Relaxed structures: P-3m1 Ta2C(0001) on P63/mmc Ru(10-11)

6 cells of Ta2C(0001) on 4 of Ru(10-11), with [1-100] along [1-210]; the film is strained by +4.5% and +0.4% in the plane and −1.4% along its normal. The learned potential PET-MAD placed the film on the substrate, for up to three pairs of terminations. DFT then relaxed up to 6 Å on each side of the interface, with the rest of the substrate held and the rest of the film rigid, and the same atoms of each slab alone.

The interface (18 C, 48 Ru and 36 Ta atoms), relaxed in r2SCAN+rVV10:
102
Lattice="-5.3983 0 0 0 -9.7305 0 0 0 38.4" pbc="T T F"
Ru -2.7 -5.038 6.861
Ru -0.001 -5.038 6.861
Ru -4.05 -0.173 6.861
Ru -1.351 -0.173 6.861
Ru -4.049 -7.259 7.145
Ru -1.35 -7.259 7.145
Ru -2.699 -2.393 7.145
Ru 0 -2.393 7.145
Ru -2.701 -8.813 8.817
Ru -0.002 -8.813 8.817
Ru -4.051 -3.947 8.817
Ru -1.352 -3.947 8.817
Ru -2.7 -6.187 9.121
Ru 0 -6.187 9.121
Ru -4.049 -1.321 9.121
Ru -1.35 -1.321 9.121
Ru -4.049 -7.674 10.871
Ru -1.35 -7.674 10.871
Ru -2.7 -2.808 10.871
Ru -0.001 -2.808 10.871
Ru -4.049 -5.054 11.207
Ru -1.35 -5.054 11.207
Ru -2.7 -0.189 11.207
Ru 0 -0.189 11.207
Ru -5.396 -6.543 12.903
Ru -2.696 -6.534 12.913
Ru -4.057 -1.671 12.911
Ru -1.356 -1.684 12.905
Ru -4.033 -8.776 13.246
Ru -1.348 -8.784 13.237
Ru -2.722 -3.91 13.249
Ru -0.007 -3.919 13.245
Ru -4.064 -5.407 14.948
Ru -1.359 -5.373 14.948
Ru -2.687 -0.546 14.94
Ru -0.008 -0.513 14.938
Ru -2.625 -7.673 15.287
Ru -0.003 -7.666 15.335
Ru -4.126 -2.802 15.294
Ru -1.365 -2.809 15.355
Ru -4.034 -9.159 16.938
Ru -2.738 -4.285 16.996
Ru -1.361 -9.166 17.125
Ru -5.382 -4.299 17.118
Ru -3.963 -6.597 17.24
Ru -1.286 -6.49 17.312
Ru -2.804 -1.692 17.26
Ru -0.069 -1.635 17.314
Ta -4.706 -9.423 19.384
Ta -2.034 -7.761 19.38
Ta -1.928 -4.554 19.408
Ta -4.581 -2.905 19.384
Ta -4.751 -6.096 19.486
Ta -1.9 -1.235 19.496
C -0.196 -7.766 20.632
C -2.885 -9.384 20.657
C -2.882 -6.122 20.668
C -0.156 -4.48 20.704
C -2.808 -2.894 20.674
C -0.111 -1.287 20.71
Ta -1.055 -9.363 21.887
Ta -3.775 -7.76 21.869
Ta -1.08 -6.141 21.896
Ta -3.74 -4.5 21.883
Ta -1.024 -2.89 21.882
Ta -3.735 -1.273 21.892
Ta -4.61 -9.377 24.313
Ta -1.91 -7.755 24.313
Ta -4.61 -6.133 24.313
Ta -1.91 -4.511 24.313
Ta -4.61 -2.89 24.313
Ta -1.91 -1.268 24.313
C -2.813 -9.376 25.533
C -0.114 -7.755 25.533
C -2.813 -6.133 25.533
C -0.114 -4.511 25.533
C -2.813 -2.889 25.533
C -0.114 -1.268 25.533
Ta -1.016 -9.376 26.755
Ta -3.715 -7.754 26.755
Ta -1.016 -6.133 26.755
Ta -3.715 -4.511 26.755
Ta -1.016 -2.889 26.755
Ta -3.715 -1.267 26.755
Ta -4.592 -9.377 29.168
Ta -1.893 -7.755 29.168
Ta -4.592 -6.133 29.168
Ta -1.893 -4.512 29.168
Ta -4.592 -2.89 29.168
Ta -1.893 -1.268 29.168
C -2.791 -9.376 30.364
C -0.091 -7.755 30.364
C -2.791 -6.133 30.364
C -0.091 -4.511 30.364
C -2.791 -2.889 30.364
C -0.091 -1.268 30.364
Ta -0.996 -9.379 31.579
Ta -3.695 -7.757 31.579
Ta -0.996 -6.135 31.579
Ta -3.695 -4.514 31.579
Ta -0.996 -2.892 31.579
Ta -3.695 -1.27 31.579

The strained slab of P-3m1 Ta2C(0001) alone (18 C and 36 Ta atoms), relaxed in r2SCAN+rVV10:
54
Lattice="-5.3983 0 0 0 -9.7305 0 0 0 25.6" pbc="T T F"
Ta -4.707 -9.378 6.725
Ta -2.007 -7.756 6.725
Ta -4.707 -6.135 6.725
Ta -2.007 -4.513 6.725
Ta -4.707 -2.891 6.725
Ta -2.007 -1.269 6.725
C -2.892 -9.378 7.906
C -0.193 -7.756 7.906
C -2.892 -6.135 7.906
C -0.193 -4.513 7.906
C -2.892 -2.891 7.906
C -0.193 -1.269 7.906
Ta -1.081 -9.378 9.131
Ta -3.78 -7.756 9.131
Ta -1.081 -6.135 9.131
Ta -3.78 -4.513 9.131
Ta -1.081 -2.891 9.131
Ta -3.78 -1.269 9.131
Ta -4.645 -9.378 11.579
Ta -1.946 -7.757 11.579
Ta -4.645 -6.135 11.579
Ta -1.946 -4.513 11.579
Ta -4.645 -2.891 11.579
Ta -1.946 -1.27 11.579
C -2.849 -9.378 12.799
C -0.149 -7.756 12.799
C -2.849 -6.134 12.799
C -0.149 -4.513 12.799
C -2.849 -2.891 12.799
C -0.149 -1.269 12.799
Ta -1.051 -9.378 14.02
Ta -3.75 -7.756 14.02
Ta -1.051 -6.134 14.02
Ta -3.75 -4.513 14.02
Ta -1.051 -2.891 14.02
Ta -3.75 -1.269 14.02
Ta -4.627 -9.379 16.434
Ta -1.928 -7.757 16.434
Ta -4.627 -6.135 16.434
Ta -1.928 -4.513 16.434
Ta -4.627 -2.892 16.434
Ta -1.928 -1.27 16.434
C -2.826 -9.378 17.629
C -0.127 -7.756 17.629
C -2.826 -6.135 17.629
C -0.127 -4.513 17.629
C -2.826 -2.891 17.629
C -0.127 -1.269 17.629
Ta -1.031 -9.381 18.845
Ta -3.73 -7.759 18.845
Ta -1.031 -6.137 18.845
Ta -3.73 -4.515 18.845
Ta -1.031 -2.894 18.845
Ta -3.73 -1.272 18.845
